Relaxed surfaces of TeSe2 (R-3m)

Miller indices refer to the conventional cell with roughly a = 3.9 Å, c = 18.9 Å. A slab's termination, or an adsorbate's site, needn't be the most stable one. Unless it was free, the lattice is the bulk crystal's, which may come from another functional.

A (0001) slab (4 Se and 2 Te atoms), relaxed in r2SCAN+rVV10:
6
Lattice="3.9371 0 0 -1.9685 3.4096 0 0 0 23.8522" pbc="T T F"
Se 0 0 7.137
Te 0 2.273 8.795
Se 1.969 1.137 10.461
Se 0 2.273 13.392
Te 1.969 1.137 15.057
Se 0 0 16.715
